Relaxed structures: amorphous SiO2/HfO2 with an oxide layer of 75% Be and 25% Na

Each slab has the added oxide between SiO2 below and HfO2 above. Learned potentials melted, quenched and relaxed it. DFT then relaxed only its middle, for up to 12 steps.

A slab (Be6Hf24Na2O103Si24), relaxed in r2SCAN:
159
Lattice="10.5 0 0 0 10.5 0 0 0 28" pbc="T T F"
O 0.847 8.879 5.237
O 0.932 1.259 5.453
O 0.265 6.257 5.564
O 2.784 7.264 5.579
Si 1.23 7.497 6.007
Si 0.783 10.255 6.088
O 1.045 3.868 6.158
O 8.918 4.305 6.226
O 5.348 8.243 6.189
O 4.71 5.647 6.317
Si 4.135 7.156 6.436
Si 10.377 4.962 6.471
Si 1.398 2.364 6.582
O 9.794 10.191 6.685
O 8.168 1.87 6.808
O 2.973 2.084 6.883
O 4.761 0.127 6.974
O 6.418 3.913 7.004
O 2.071 10.156 7.106
Si 7.937 3.423 7.181
O 7.31 9.97 7.189
Si 5.804 9.42 7.258
Si 8.584 0.428 7.432
Si 3.33 0.616 7.513
Si 5.347 4.935 7.633
O 1.03 7.616 7.637
O 0.608 2.029 7.963
O 10.328 5.417 8.033
O 3.703 7.353 7.995
O 4.253 4.157 8.542
O 5.888 6.121 8.655
O 8.192 3.64 8.755
Si 0.256 6.779 8.802
O 5.713 8.797 8.761
O 9.165 0.664 8.953
O 3.46 0.611 9.12
Si 4.938 7.411 9.052
O 9.356 7.485 9.27
Si 0.025 1.542 9.364
O 1.179 0.85 10.243
Si 3.891 4.133 10.186
Si 2.739 1.297 10.346
O 2.84 2.905 10.311
Si 8.524 3.413 10.309
O 0.901 6.883 10.258
O 9.951 2.583 10.419
O 4.493 7.609 10.579
Be 8.764 10.194 10.596
O 3.125 5.471 10.694
O 8.953 4.793 10.928
Si 9.938 7.703 10.893
O 9.894 9.346 10.883
O 7.408 2.582 11.077
O 5.068 3.912 11.346
O 7.669 0.009 11.595
Si 3.646 6.72 11.629
O 3.359 0.684 11.655
Be 6.846 1.359 11.729
O 8.459 7.129 11.676
Si 8.609 5.633 12.267
O 0.161 7.466 12.403
Na 0.41 1.169 12.478
O 2.774 7.658 12.616
Si 5.618 4.729 12.697
O 7.147 5.116 12.728
O 4.659 6.033 12.706
O 5.773 1.022 12.821
Si 4.161 0.9 13.064
Be 2.685 9.233 13.087
O 1.244 9.742 13.11
O 9.653 5.193 13.413
Si 0.17 8.614 13.48
Hf 7.327 9.682 13.492
O 3.471 2.257 13.679
Be 0.508 4.662 13.765
O 3.809 10.019 13.806
O 9.184 9.197 13.875
O 1.974 5.305 14.058
Be 2.332 6.936 14.081
O 6.02 8.353 14.135
O 0.645 3.091 14.174
O 5.347 4.136 14.242
Hf 3.358 3.955 14.656
O 0.905 7.749 14.751
O 7.147 0.309 15.091
O 3.481 7.354 15.055
O 1.273 0.619 15.275
Si 4.946 7.906 15.265
Si 1.04 2.191 15.41
O 2.383 2.831 16.141
O 5.718 6.741 16.162
O 4.778 9.266 16.398
O 4.021 4.707 16.49
O 9.778 5.866 16.53
Hf 6.146 0.397 16.724
O 10.438 2.151 16.686
O 5.301 2.257 16.686
Hf 0.494 7.433 16.661
O 9.91 9.232 16.718
Hf 6.037 4.495 16.767
Hf 0.919 0.073 17.125
Na 0.924 4.312 17.112
O 7.84 3.653 17.312
O 1.928 8.861 17.453
O 1.824 6.301 17.58
Be 6.174 7.298 17.574
O 6.996 8.65 17.662
O 7.752 0.706 17.911
O 6.928 5.939 17.987
O 2.571 0.709 18.076
Hf 3.698 2.4 18.064
Hf 9.042 2.28 18.155
Hf 8.841 5.573 18.207
Hf 3.728 9.311 18.185
Hf 3.438 5.561 18.263
Hf 8.674 9.317 18.282
O 4.973 0.406 18.638
O 2.509 3.866 18.639
O 5.131 4.049 18.64
O 4.684 7.461 18.603
O 9.769 7.464 18.642
O 10.156 0.47 18.728
O 10 3.987 18.773
O 3.7 2.233 20.346
O 8.947 2.231 20.343
O 3.695 5.725 20.348
O 8.944 5.725 20.35
O 3.698 9.224 20.349
O 8.947 9.222 20.348
O 0.972 2.227 20.543
O 6.224 2.226 20.538
O 6.221 5.725 20.545
O 0.972 9.224 20.546
O 6.222 9.225 20.543
O 0.97 5.726 20.551
Hf 5.11 0.476 20.832
Hf 10.361 0.476 20.83
Hf 5.107 3.975 20.831
Hf 10.357 3.976 20.835
Hf 5.107 7.473 20.832
Hf 10.357 7.475 20.838
Hf 2.445 2.226 21.93
Hf 7.694 2.226 21.927
Hf 2.443 5.724 21.935
Hf 7.692 5.724 21.933
Hf 2.443 9.224 21.933
Hf 7.692 9.224 21.931
O 3.738 0.478 22.302
O 8.986 0.478 22.297
O 3.735 3.975 22.305
O 8.986 3.974 22.307
O 3.735 7.475 22.303
O 8.985 7.475 22.308
O 1.297 0.476 22.356
O 6.547 0.477 22.356
O 1.295 3.974 22.362
O 6.545 3.974 22.356
O 1.295 7.477 22.366
O 6.544 7.476 22.359
